Relaxed structures from a DFT study of interstitial H in amorphous In-Ga oxide (In:Ga = 1:5)

They can include metastable forms and reference structures, such as a clean host or a free molecule. Learned potentials proposed many of the starting structures, and made any amorphous part.

A periodic cell (Ga60HIn12O108, charge +1), relaxed in HSE06:
181
Lattice="12.9607 0 0 0 12.9607 0 0 0 12.9607" pbc="T T T"
O 3.254 5.001 0.24
O 4.899 11.713 0.166
Ga 5.448 1.058 0.271
O 12.847 2.253 0.251
Ga 11.941 3.877 0.416
O 10.644 9.847 0.532
O 5.236 2.942 0.827
Ga 4.489 6.295 0.762
Ga 3.12 12.244 0.906
O 0.54 4.95 0.988
O 10.846 6.81 0.975
O 3.571 7.853 1.037
O 7.89 10.841 0.969
Ga 8.627 12.679 1.005
O 7.844 7.219 1.135
Ga 11.635 11.831 1.204
Ga 9.339 2.977 1.251
O 7.842 4.063 1.334
O 1.074 7.918 1.374
In 12.125 8.589 1.399
O 2.311 2.66 1.541
O 5.788 9.321 1.533
Ga 6.15 11.278 1.556
O 4.286 0.595 1.662
O 2.656 10.559 1.718
O 6.861 0.092 1.796
Ga 0.577 1.523 1.828
O 1.664 12.93 1.942
O 8.964 1.385 1.967
O 10.735 4.068 1.963
O 5.731 5.633 2.025
O 12.689 10.565 2.032
Ga 6.1 3.804 2.224
O 10 11.831 2.208
O 12.057 0.427 2.278
Ga 1.56 4.186 2.269
Ga 4.095 9.482 2.272
In 9.379 9.826 2.271
Ga 10.352 5.855 2.443
Ga 3.659 2.049 2.576
H 6.916 9.295 2.721
Ga 7.181 6.735 2.78
Ga 1.203 11.318 2.756
Ga 2.001 7.344 2.854
O 2.558 5.548 3.024
O 4.99 11.139 3.043
O 0.381 2.994 3.104
O 10.875 8.53 3.146
Ga 7.532 1.043 3.302
O 4.448 3.531 3.416
O 7.678 9.3 3.361
O 8.803 6.062 3.506
O 6.871 2.779 3.623
O 3.362 8.436 3.57
O 11.62 5.797 3.756
In 10.783 0.117 3.853
O 3.418 1.074 4.15
O 6.155 7.268 4.175
O 0.739 7.52 4.16
Ga 4.619 12.513 4.228
In 11.831 3.697 4.297
O 8.885 0.656 4.45
Ga 3.697 4.979 4.446
Ga 11.749 7.535 4.519
O 0.845 11.385 4.548
O 6.264 0.29 4.703
O 9.886 3.821 5.006
Ga 7.082 9.427 5.149
O 11.426 1.606 5.218
O 10.867 11.433 5.192
Ga 6.069 3.068 5.282
Ga 9.465 5.562 5.256
Ga 3.979 8.26 5.31
O 2.56 3.907 5.547
O 5.426 4.831 5.513
Ga 3.125 2.152 5.64
O 3.52 6.47 5.588
Ga 12.435 10.569 5.591
O 3.781 11.734 5.609
O 5.34 9.422 5.74
O 7.887 10.952 5.73
Ga 6.666 6.595 5.78
O 10.625 6.819 5.938
Ga 1.214 7.885 5.93
O 12.425 8.76 5.864
In 9.283 1.975 5.999
O 7.899 8.037 6.021
O 12.801 3.749 6.184
Ga 7.069 12.54 6.242
O 2.599 8.962 6.333
In 1.91 12.162 6.279
O 4.82 2.209 6.389
O 7.992 5.476 6.404
O 7.415 2.767 6.55
Ga 9.609 11.475 6.613
O 2.036 1.221 6.721
O 0.603 6.398 6.826
Ga 12.076 2.216 6.875
Ga 1.325 4.664 6.943
O 8.658 0.102 7.014
Ga 4.454 5.553 7.13
O 0.327 11.088 7.135
O 5.594 6.994 7.241
O 9.814 9.708 7.33
In 4.424 10.626 7.294
O 10.422 2.488 7.65
Ga 8.704 8.325 7.611
O 5.888 12.169 7.646
Ga 7.502 4.227 7.671
In 11.695 7.004 7.742
O 12.858 1.027 7.994
O 2.934 5.162 8.027
O 10.886 11.775 8.064
Ga 5.026 2.568 8.213
O 5.704 4.316 8.217
O 2.707 11.428 8.154
Ga 1.598 1.735 8.512
O 0.999 3.597 8.569
O 9.655 7.093 8.604
Ga 1.255 10.4 8.6
O 12.142 8.819 8.792
O 7.43 9.021 8.781
Ga 10.87 10.101 8.802
O 3.363 2.457 8.931
Ga 5.916 7.875 8.872
O 4.703 9.334 8.881
O 8.783 4.291 8.993
Ga 12.123 12.698 9.024
O 1.776 8.782 9.315
O 6.13 1.643 9.359
Ga 9.987 2.822 9.383
Ga 6.13 12.738 9.384
O 12.463 6.094 9.464
Ga 2.751 4.139 9.577
O 6.96 6.449 9.703
Ga 8.732 6.007 9.752
O 4.487 6.966 9.845
O 0.18 11.332 9.881
Ga 3.452 8.482 9.97
O 7.693 11.937 10.046
O 1.568 0.83 10.08
Ga 12.762 4.385 10.108
O 10.903 0.388 10.22
O 8.713 1.8 10.242
O 11.576 3.016 10.22
Ga 7.827 10.019 10.312
O 9.861 10.385 10.339
O 4.583 12.277 10.35
In 0.204 7.939 10.452
Ga 5.548 5.561 10.607
Ga 9.126 12.952 10.672
O 4.206 4.284 10.787
Ga 3.102 0.436 10.885
Ga 7.072 2.395 10.878
O 1.497 4.308 10.97
O 6.801 4.159 11.303
O 6.196 9.851 11.287
O 9.223 5.833 11.517
O 11.365 7.977 11.525
Ga 4.657 10.809 11.513
O 8.437 8.718 11.607
O 3.466 9.385 11.609
O 1.702 7.097 11.716
Ga 0.705 11.36 11.701
Ga 10.144 9.314 11.822
O 12.121 5.08 11.92
In 11.446 1.297 11.986
O 3.938 1.624 12.03
O 6.84 1.085 12.112
O 0.695 9.573 12.134
O 2.399 12.107 12.118
Ga 10.854 6.35 12.152
O 5.788 6.524 12.348
Ga 3.971 3.427 12.45
Ga 1.501 5.43 12.44
O 9.606 12.909 12.454
O 12.373 12.342 12.571
O 10.319 2.947 12.682
In 7.621 5.445 12.804
Ga 2.148 8.572 12.847
In 6.778 8.559 12.828

A periodic cell (Ga60HIn12O108, charge +1), relaxed in r2SCAN:
181
Lattice="12.9607 0 0 0 12.9607 0 0 0 12.9607" pbc="T T T"
O 0.014 2.341 0.23
O 3.61 4.704 0.22
O 4.928 11.794 0.195
Ga 5.536 0.835 0.432
Ga 11.954 3.891 0.485
O 10.56 9.885 0.505
Ga 4.548 6.252 0.826
O 7.785 10.689 0.848
Ga 8.465 12.751 0.841
H 3.182 4.037 0.869
Ga 3.059 12.301 0.943
O 10.803 6.794 0.997
Ga 11.381 11.859 1.005
O 5.379 2.742 1.124
O 0.567 4.983 1.071
O 7.877 7.352 1.121
O 3.356 7.581 1.072
Ga 9.385 2.958 1.251
O 5.457 9.331 1.324
O 7.989 4.136 1.39
O 0.992 8.027 1.352
In 12.05 8.656 1.415
O 2.482 2.908 1.607
Ga 6.13 11.124 1.614
O 4.229 0.536 1.789
Ga 0.445 1.5 1.828
O 2.579 10.634 1.763
O 1.577 0.047 1.948
O 8.832 1.387 1.876
O 5.905 5.667 1.946
O 6.827 12.906 1.891
O 10.765 4.039 2.029
O 12.528 10.688 1.954
O 11.851 0.504 2.121
O 9.823 11.837 2.179
Ga 6.302 3.868 2.323
In 9.287 9.822 2.319
Ga 1.492 4.2 2.439
Ga 4.027 9.633 2.418
Ga 3.863 2.203 2.527
Ga 10.307 5.857 2.482
Ga 2.051 7.343 2.722
Ga 1.052 11.377 2.697
Ga 7.27 7.18 2.884
O 2.608 5.545 3.022
O 0.344 2.923 3.119
O 5.013 11.113 3.127
O 10.888 8.539 3.179
Ga 7.529 1.035 3.305
O 7.688 9.046 3.333
O 4.633 3.618 3.566
O 8.782 6.15 3.552
O 3.352 8.44 3.571
O 7.026 2.815 3.713
In 10.751 0.058 3.8
O 11.635 5.781 3.753
O 3.454 1.222 4.116
O 0.798 7.492 4.098
Ga 4.569 12.618 4.147
O 5.981 7.187 4.218
In 11.764 3.671 4.295
O 8.891 0.656 4.437
Ga 3.744 5.033 4.475
Ga 11.814 7.52 4.498
O 0.744 11.436 4.503
O 6.227 0.353 4.685
O 9.839 3.847 5.038
Ga 7.112 9.43 5.054
O 11.408 1.581 5.211
O 10.831 11.39 5.16
Ga 6.057 3.081 5.298
Ga 9.444 5.604 5.286
Ga 4.096 8.214 5.267
O 2.546 3.938 5.51
O 3.7 11.801 5.502
Ga 3.156 2.2 5.648
O 5.458 4.864 5.635
O 3.477 6.483 5.626
Ga 12.405 10.535 5.563
O 7.89 10.979 5.625
O 5.378 9.47 5.689
Ga 6.65 6.554 5.793
O 10.632 6.857 5.933
Ga 1.336 7.848 5.859
O 12.503 8.732 5.857
In 9.261 1.971 6.003
O 7.876 8.015 5.982
O 12.779 3.755 6.176
In 1.839 12.234 6.215
Ga 7.036 12.544 6.191
O 2.691 8.976 6.3
O 4.825 2.241 6.46
O 8.02 5.51 6.503
O 7.404 2.758 6.601
Ga 9.565 11.47 6.567
O 2.05 1.277 6.725
O 0.644 6.401 6.795
Ga 12.079 2.207 6.867
Ga 1.339 4.66 6.901
O 8.615 0.092 7.005
O 0.265 11.127 7.11
Ga 4.468 5.554 7.195
O 5.566 7.039 7.24
In 4.349 10.642 7.163
O 9.789 9.7 7.307
Ga 8.715 8.269 7.558
O 5.85 12.173 7.587
O 10.423 2.471 7.674
Ga 7.511 4.215 7.717
In 11.734 7.024 7.706
O 12.895 1.028 7.985
O 2.93 5.132 8.036
O 10.824 11.806 8.042
O 2.672 11.495 8.082
Ga 5.083 2.569 8.296
O 5.727 4.327 8.281
Ga 1.641 1.712 8.535
O 1.002 3.574 8.539
Ga 1.253 10.428 8.535
O 9.65 7.073 8.617
O 7.434 9.031 8.71
Ga 5.889 7.976 8.813
O 12.109 8.844 8.783
O 4.707 9.465 8.845
Ga 10.837 10.124 8.772
Ga 12.153 12.66 8.947
O 3.406 2.429 9.019
O 8.731 4.234 9.114
O 1.763 8.817 9.264
Ga 6.137 12.681 9.33
Ga 9.971 2.763 9.415
O 6.18 1.592 9.457
O 12.45 6.099 9.453
Ga 2.768 4.137 9.604
O 6.931 6.461 9.725
Ga 8.713 6.011 9.78
O 4.426 7.103 9.761
O 0.217 11.35 9.841
Ga 3.444 8.643 9.935
Ga 12.792 4.36 9.964
O 7.718 11.912 10.014
O 11.007 0.384 10.193
O 1.618 0.877 10.156
O 11.58 3.035 10.237
O 8.812 1.658 10.347
Ga 7.759 10.021 10.253
O 4.6 12.266 10.338
In 0.18 8.009 10.444
O 9.913 10.53 10.356
Ga 5.426 5.791 10.584
O 4.274 4.388 10.682
Ga 9.314 12.72 10.655
Ga 3.214 0.529 10.906
O 1.464 4.311 10.939
Ga 7.183 2.139 11.041
O 6.154 9.85 11.239
O 11.323 7.975 11.522
O 8.445 8.714 11.469
O 9.163 5.776 11.562
O 3.447 9.402 11.645
Ga 4.647 10.845 11.571
O 6.581 3.787 11.703
O 1.64 7.072 11.701
Ga 0.758 11.411 11.662
Ga 10.125 9.348 11.782
In 11.619 1.369 11.896
O 4.269 1.61 12.019
O 12.155 5.127 11.973
O 0.704 9.605 12.054
O 2.456 12.17 12.125
Ga 4.741 3.403 12.248
Ga 10.796 6.354 12.175
O 5.749 6.523 12.32
O 7.07 0.855 12.374
Ga 1.158 5.447 12.354
O 12.452 12.41 12.537
O 9.747 12.697 12.49
O 10.404 2.919 12.706
Ga 2.113 8.537 12.832
In 7.549 5.534 12.93
In 6.889 8.764 12.888

A periodic cell (Ga60HIn12O108, charge +1), relaxed in HSE06:
181
Lattice="12.9607 0 0 0 12.9607 0 0 0 12.9607" pbc="T T T"
O 12.912 2.321 0.231
O 3.623 4.671 0.217
O 4.921 11.796 0.199
Ga 5.526 0.846 0.428
Ga 11.917 3.885 0.456
O 10.58 9.896 0.535
H 3.182 4.033 0.849
Ga 4.539 6.233 0.826
Ga 8.457 12.787 0.825
O 7.79 10.706 0.887
O 0.548 4.965 1.033
O 10.801 6.835 0.999
O 3.339 7.554 1.049
Ga 3.051 12.305 0.95
O 5.359 2.733 1.111
O 7.842 7.33 1.113
Ga 11.423 11.855 1.065
Ga 9.351 2.984 1.245
O 5.453 9.358 1.328
O 7.94 4.135 1.378
O 0.989 8.034 1.351
In 12.057 8.665 1.444
O 2.419 2.86 1.62
Ga 6.125 11.154 1.619
O 4.221 0.54 1.772
Ga 0.461 1.525 1.829
O 2.591 10.657 1.799
O 1.573 0.054 1.949
O 8.826 1.404 1.869
O 6.827 12.925 1.892
O 10.733 4.074 1.984
O 5.871 5.668 1.972
O 12.557 10.679 1.993
O 11.887 0.491 2.164
O 9.844 11.857 2.187
Ga 6.253 3.868 2.318
Ga 1.466 4.206 2.407
Ga 4.039 9.659 2.437
In 9.312 9.86 2.353
Ga 3.834 2.191 2.517
Ga 10.326 5.874 2.473
Ga 2.054 7.348 2.712
Ga 1.07 11.398 2.723
Ga 7.293 7.175 2.887
O 2.567 5.539 3.019
O 0.305 2.957 3.108
O 5.025 11.131 3.136
O 10.896 8.554 3.191
Ga 7.534 1.044 3.306
O 7.73 9.037 3.337
O 4.588 3.624 3.519
O 8.806 6.156 3.546
O 3.376 8.425 3.549
O 6.979 2.806 3.705
O 11.643 5.786 3.747
In 10.764 0.077 3.82
O 3.483 1.214 4.122
O 0.802 7.508 4.091
O 6.025 7.204 4.228
Ga 4.594 12.62 4.176
In 11.776 3.693 4.32
O 8.911 0.694 4.425
Ga 3.725 5.014 4.451
Ga 11.821 7.527 4.5
O 0.769 11.454 4.524
O 6.257 0.331 4.697
O 9.856 3.854 5.038
Ga 7.126 9.406 5.054
O 11.415 1.592 5.224
O 10.851 11.401 5.165
Ga 6.084 3.077 5.319
Ga 9.455 5.609 5.28
Ga 4.1 8.2 5.251
O 2.561 3.928 5.525
O 3.721 11.79 5.513
O 5.467 4.845 5.61
O 3.51 6.463 5.599
Ga 12.428 10.555 5.572
O 7.908 10.958 5.62
Ga 3.174 2.192 5.65
O 5.387 9.45 5.681
Ga 6.658 6.551 5.801
O 12.509 8.751 5.843
O 10.656 6.846 5.933
Ga 1.323 7.862 5.853
In 9.28 1.972 6.006
O 7.881 8.011 6.013
O 12.79 3.757 6.18
In 1.871 12.226 6.226
Ga 7.058 12.517 6.194
O 2.703 8.952 6.28
O 4.845 2.227 6.453
O 8.024 5.495 6.481
O 7.432 2.756 6.601
Ga 9.585 11.462 6.567
O 2.066 1.262 6.717
O 0.642 6.409 6.784
Ga 12.085 2.214 6.874
Ga 1.347 4.671 6.898
O 8.637 0.079 6.984
O 0.302 11.127 7.113
Ga 4.469 5.529 7.161
O 5.569 7.009 7.244
In 4.37 10.618 7.156
O 9.769 9.716 7.348
Ga 8.709 8.279 7.587
O 5.873 12.138 7.587
O 10.428 2.472 7.673
Ga 7.519 4.216 7.711
In 11.729 7.016 7.71
O 12.908 1.042 7.99
O 2.931 5.152 8.025
O 10.865 11.804 8.031
O 2.706 11.478 8.075
Ga 5.089 2.56 8.291
O 5.733 4.307 8.251
Ga 1.661 1.719 8.522
O 1.005 3.579 8.525
O 9.636 7.055 8.612
Ga 1.274 10.454 8.552
O 7.425 9.003 8.748
Ga 5.878 7.949 8.813
O 12.09 8.831 8.78
O 4.709 9.444 8.835
Ga 10.851 10.138 8.784
O 3.403 2.469 8.974
Ga 12.164 12.68 8.955
O 8.73 4.233 9.109
O 1.756 8.835 9.272
Ga 6.126 12.654 9.33
Ga 9.965 2.758 9.413
O 12.45 6.097 9.439
O 6.159 1.56 9.454
Ga 2.763 4.154 9.59
O 6.915 6.439 9.728
Ga 8.7 6.001 9.782
O 4.417 7.109 9.776
O 0.228 11.368 9.847
Ga 12.782 4.35 9.927
Ga 3.439 8.649 9.929
O 7.709 11.888 10.014
O 1.667 0.863 10.123
O 11.008 0.393 10.194
O 11.56 3.053 10.236
O 8.797 1.637 10.312
Ga 7.727 10.011 10.273
In 0.166 8.02 10.432
O 9.955 10.571 10.37
O 4.603 12.232 10.352
Ga 5.405 5.792 10.589
Ga 9.318 12.696 10.633
O 4.266 4.382 10.672
Ga 3.223 0.495 10.918
O 1.442 4.331 10.914
Ga 7.179 2.108 11.031
O 6.147 9.826 11.277
O 11.308 7.998 11.503
O 8.466 8.784 11.508
O 9.14 5.809 11.57
O 3.43 9.401 11.639
Ga 4.647 10.822 11.596
O 6.576 3.747 11.688
O 1.597 7.075 11.689
Ga 0.744 11.408 11.676
Ga 10.153 9.4 11.797
In 11.542 1.333 11.938
O 4.274 1.597 12.003
O 12.106 5.144 11.972
O 0.701 9.605 12.049
O 2.437 12.171 12.141
Ga 4.745 3.389 12.228
Ga 10.773 6.393 12.181
Ga 1.088 5.456 12.318
O 5.733 6.464 12.324
O 7.064 0.843 12.378
O 9.723 12.729 12.467
O 12.423 12.389 12.552
O 10.361 2.911 12.696
Ga 2.1 8.519 12.82
In 7.529 5.526 12.92
In 6.934 8.816 12.943

A periodic cell (Ga60HIn12O108, charge +1), relaxed in r2SCAN:
181
Lattice="12.9607 0 0 0 12.9607 0 0 0 12.9607" pbc="T T T"
O 4.928 11.783 0.184
O 12.875 2.281 0.251
O 3.279 4.992 0.263
Ga 5.476 0.94 0.358
Ga 11.937 3.896 0.43
O 10.624 9.86 0.513
Ga 4.53 6.294 0.756
O 7.863 10.762 0.936
Ga 3.113 12.263 0.913
O 5.188 2.886 0.999
O 0.539 4.969 1
O 10.805 6.797 0.994
Ga 8.604 12.634 1.004
O 7.875 7.284 1.115
O 3.496 7.783 1.053
Ga 11.574 11.804 1.163
Ga 9.341 2.956 1.252
O 7.859 4.051 1.327
O 1.051 7.914 1.342
In 12.104 8.577 1.383
O 5.637 9.341 1.368
O 2.346 2.665 1.524
Ga 6.153 11.166 1.623
O 2.648 10.566 1.705
O 6.857 0.01 1.834
O 4.302 0.53 1.81
Ga 0.564 1.509 1.826
O 1.642 12.926 1.925
O 8.941 1.361 1.96
O 10.722 4.063 1.996
O 5.793 5.711 2.015
O 12.669 10.565 1.993
O 12.012 0.425 2.23
Ga 4.034 9.418 2.203
O 9.953 11.789 2.215
Ga 6.173 3.888 2.267
Ga 1.553 4.163 2.268
In 9.34 9.748 2.26
Ga 3.746 2.132 2.545
Ga 10.299 5.864 2.48
Ga 1.173 11.311 2.731
Ga 2.024 7.304 2.787
Ga 7.224 7.125 2.857
O 2.569 5.51 3.014
O 0.385 2.964 3.108
O 10.938 8.519 3.171
O 5.011 11.055 3.162
Ga 7.526 1.049 3.302
O 7.781 8.957 3.327
O 4.514 3.555 3.532
O 6.922 2.808 3.649
O 8.749 6.124 3.555
O 3.375 8.401 3.554
In 10.763 0.106 3.833
O 11.618 5.789 3.76
O 3.367 1.146 4.133
Ga 4.555 12.605 4.15
O 0.815 7.489 4.151
In 11.806 3.684 4.284
O 5.955 7.245 4.274
O 8.867 0.646 4.463
Ga 3.656 4.958 4.474
Ga 11.834 7.518 4.521
O 0.83 11.367 4.527
O 6.222 0.325 4.686
H 5.141 10.221 4.659
O 9.857 3.841 5.023
Ga 7.32 9.407 5.026
O 11.41 1.607 5.215
Ga 4.197 8.077 5.189
O 10.87 11.418 5.178
Ga 6.037 3.073 5.282
Ga 9.468 5.595 5.282
O 5.426 9.622 5.411
O 2.514 3.898 5.568
O 5.434 4.853 5.603
O 3.424 6.423 5.604
Ga 12.426 10.523 5.566
O 7.944 10.989 5.619
O 3.752 11.77 5.564
Ga 3.104 2.159 5.657
Ga 6.655 6.519 5.803
O 10.636 6.864 5.939
Ga 1.41 7.846 5.896
O 12.544 8.721 5.886
In 9.249 1.984 6.007
O 7.846 8.011 6.06
O 12.756 3.776 6.206
Ga 7.032 12.526 6.207
O 2.864 8.916 6.276
In 1.858 12.191 6.262
O 4.797 2.226 6.419
O 8.017 5.494 6.484
O 7.38 2.774 6.579
Ga 9.61 11.503 6.595
O 2.027 1.232 6.751
O 0.678 6.416 6.824
Ga 12.055 2.224 6.884
O 8.602 0.095 7.025
Ga 1.312 4.653 6.965
O 0.281 11.087 7.117
Ga 4.433 5.572 7.186
O 5.492 7.111 7.161
O 9.821 9.706 7.292
In 4.297 10.584 7.252
Ga 8.732 8.304 7.614
O 5.85 12.103 7.603
O 10.399 2.454 7.672
Ga 7.497 4.216 7.721
In 11.763 7.052 7.708
O 12.849 1.024 7.995
O 2.928 5.137 8.073
O 2.633 11.435 8.149
O 10.849 11.806 8.056
Ga 5.015 2.579 8.244
O 5.692 4.344 8.286
Ga 1.58 1.727 8.545
O 0.99 3.587 8.589
O 9.704 7.115 8.629
Ga 1.179 10.383 8.597
O 7.432 9.037 8.739
O 12.177 8.877 8.79
Ga 10.861 10.123 8.782
Ga 5.922 7.887 8.853
O 4.707 9.352 8.853
O 3.361 2.416 8.993
O 8.795 4.286 9.027
Ga 12.094 12.711 9.026
O 1.788 8.773 9.287
Ga 6.11 12.72 9.331
O 6.128 1.633 9.374
Ga 9.982 2.805 9.413
O 12.485 6.106 9.448
Ga 2.749 4.114 9.626
O 6.964 6.434 9.63
Ga 8.749 6.022 9.755
O 4.494 6.96 9.81
O 0.145 11.345 9.879
Ga 3.463 8.488 9.964
O 7.684 11.952 10.018
O 1.539 0.843 10.135
Ga 12.754 4.397 10.124
O 10.882 0.412 10.218
O 11.588 3.004 10.231
O 8.699 1.8 10.283
Ga 7.82 10.041 10.269
O 9.866 10.426 10.324
O 4.574 12.288 10.338
In 0.211 7.936 10.456
Ga 5.556 5.54 10.594
Ga 9.117 12.946 10.688
O 4.208 4.255 10.831
Ga 3.113 0.462 10.892
Ga 7.056 2.389 10.925
O 1.484 4.288 11.002
O 6.194 9.885 11.244
O 6.786 4.162 11.345
O 9.203 5.838 11.526
O 11.371 7.981 11.543
O 8.448 8.702 11.521
Ga 4.659 10.838 11.534
O 3.487 9.379 11.618
O 1.733 7.082 11.693
Ga 0.714 11.373 11.689
Ga 10.141 9.326 11.792
O 12.105 5.092 11.921
In 11.479 1.31 11.98
O 3.958 1.58 12.117
O 0.7 9.574 12.093
O 2.422 12.093 12.112
O 6.87 1.109 12.201
Ga 10.829 6.354 12.166
O 5.785 6.556 12.308
Ga 3.991 3.392 12.521
Ga 1.536 5.427 12.459
O 9.614 12.853 12.469
O 12.38 12.349 12.56
O 10.33 2.945 12.689
Ga 2.138 8.564 12.821
In 6.823 8.62 12.807
In 7.603 5.497 12.857

A periodic cell (Ga60HIn12O108, charge +1), relaxed in HSE06:
181
Lattice="12.9607 0 0 0 12.9607 0 0 0 12.9607" pbc="T T T"
O 3.281 4.981 0.24
O 4.921 11.781 0.189
Ga 5.47 0.965 0.346
O 12.836 2.256 0.262
Ga 11.916 3.881 0.402
O 10.635 9.847 0.539
Ga 4.52 6.286 0.755
Ga 3.109 12.267 0.921
O 5.186 2.897 0.96
O 0.534 4.95 0.96
O 10.816 6.822 0.998
O 3.512 7.799 1.007
O 7.873 10.799 0.992
Ga 8.609 12.641 1.024
O 7.846 7.259 1.111
Ga 9.323 2.961 1.239
Ga 11.602 11.8 1.207
O 7.833 4.04 1.319
O 1.059 7.921 1.352
In 12.113 8.579 1.415
O 5.651 9.361 1.372
O 2.299 2.648 1.564
Ga 6.148 11.193 1.63
O 2.662 10.579 1.728
O 6.847 0.043 1.832
O 4.288 0.553 1.772
Ga 0.557 1.512 1.837
O 10.699 4.088 1.944
O 1.641 12.927 1.939
O 8.941 1.369 1.959
O 5.765 5.701 2.011
O 12.695 10.557 2.014
Ga 4.032 9.401 2.169
O 9.976 11.797 2.23
O 12.031 0.411 2.273
Ga 6.138 3.884 2.257
Ga 1.515 4.165 2.259
In 9.352 9.771 2.274
Ga 3.717 2.118 2.546
Ga 10.316 5.866 2.47
Ga 2.002 7.303 2.804
Ga 1.191 11.317 2.752
Ga 7.253 7.126 2.864
O 2.531 5.507 3.006
O 0.337 2.987 3.1
O 10.948 8.53 3.184
O 5.02 11.075 3.167
Ga 7.527 1.059 3.302
O 7.822 8.947 3.338
O 4.482 3.56 3.482
O 8.773 6.125 3.548
O 3.387 8.377 3.521
O 6.884 2.8 3.642
O 11.616 5.786 3.762
In 10.77 0.111 3.857
O 3.402 1.133 4.142
O 0.803 7.492 4.163
Ga 4.584 12.596 4.183
In 11.813 3.696 4.316
O 5.988 7.241 4.266
Ga 3.645 4.943 4.446
O 8.881 0.673 4.454
Ga 11.827 7.52 4.529
O 0.85 11.37 4.545
H 5.151 10.204 4.632
O 6.248 0.31 4.704
O 9.87 3.843 5.025
Ga 7.328 9.396 5.027
O 11.412 1.61 5.232
Ga 4.187 8.072 5.167
O 10.888 11.427 5.194
Ga 6.062 3.071 5.295
Ga 9.477 5.595 5.271
O 5.427 9.605 5.383
O 2.524 3.888 5.565
O 5.442 4.836 5.578
O 3.456 6.406 5.572
Ga 12.444 10.537 5.58
O 7.955 10.973 5.627
O 3.765 11.76 5.58
Ga 3.118 2.153 5.66
Ga 6.658 6.521 5.803
O 10.653 6.85 5.944
Ga 1.386 7.862 5.905
O 12.543 8.735 5.881
In 9.264 1.983 6.008
O 7.837 8.016 6.086
O 12.767 3.771 6.213
Ga 7.056 12.509 6.216
O 2.862 8.898 6.252
In 1.878 12.185 6.272
O 4.812 2.219 6.411
O 8.02 5.487 6.458
O 7.404 2.774 6.576
Ga 9.627 11.492 6.606
O 2.032 1.222 6.742
O 0.672 6.421 6.824
Ga 12.055 2.226 6.896
O 8.627 0.084 7.011
Ga 1.318 4.661 6.96
Ga 4.439 5.55 7.147
O 0.312 11.086 7.124
O 5.498 7.084 7.163
In 4.316 10.588 7.248
O 9.809 9.71 7.32
Ga 8.722 8.31 7.637
O 5.872 12.09 7.611
O 10.397 2.46 7.67
Ga 7.506 4.223 7.708
In 11.755 7.045 7.717
O 12.851 1.032 8.006
O 2.935 5.153 8.051
O 2.658 11.429 8.144
O 10.877 11.79 8.063
Ga 5.023 2.577 8.234
O 5.701 4.332 8.249
Ga 1.591 1.735 8.534
O 1 3.593 8.576
O 9.689 7.098 8.624
Ga 1.198 10.41 8.617
Ga 5.916 7.875 8.846
O 12.159 8.859 8.795
O 7.43 9.018 8.778
O 4.706 9.34 8.822
Ga 10.86 10.116 8.801
O 3.363 2.447 8.956
O 8.789 4.289 9.024
Ga 12.092 12.722 9.039
O 1.78 8.791 9.296
Ga 6.107 12.712 9.341
O 6.119 1.623 9.367
Ga 9.978 2.813 9.409
O 12.487 6.109 9.443
Ga 2.741 4.129 9.598
O 6.956 6.421 9.626
Ga 8.74 6.017 9.762
O 4.498 6.986 9.829
O 0.156 11.361 9.892
Ga 3.463 8.51 9.95
O 7.679 11.947 10.03
O 1.574 0.838 10.108
Ga 12.741 4.405 10.123
O 10.875 0.405 10.233
O 11.581 3.015 10.212
O 8.69 1.805 10.264
Ga 7.819 10.037 10.297
O 9.864 10.407 10.335
O 4.576 12.277 10.349
In 0.201 7.936 10.45
Ga 5.552 5.559 10.597
Ga 9.098 0 10.694
O 4.203 4.278 10.801
Ga 3.116 0.449 10.903
Ga 7.049 2.39 10.91
O 1.477 4.306 10.976
O 6.768 4.157 11.343
O 6.188 9.872 11.261
O 9.182 5.859 11.538
O 11.358 7.98 11.527
O 8.441 8.738 11.576
O 3.471 9.399 11.6
Ga 4.666 10.834 11.55
O 1.703 7.08 11.694
Ga 0.706 11.371 11.707
Ga 10.147 9.33 11.816
O 12.061 5.083 11.91
In 11.442 1.274 12.011
O 3.959 1.597 12.091
O 0.7 9.573 12.093
O 2.403 12.11 12.131
O 6.85 1.11 12.175
Ga 10.817 6.367 12.174
O 5.784 6.546 12.312
Ga 1.548 5.417 12.444
Ga 4.027 3.406 12.475
O 9.589 12.866 12.47
O 12.362 12.33 12.582
O 10.31 2.916 12.678
Ga 2.13 8.554 12.805
In 6.798 8.594 12.814
In 7.589 5.481 12.859
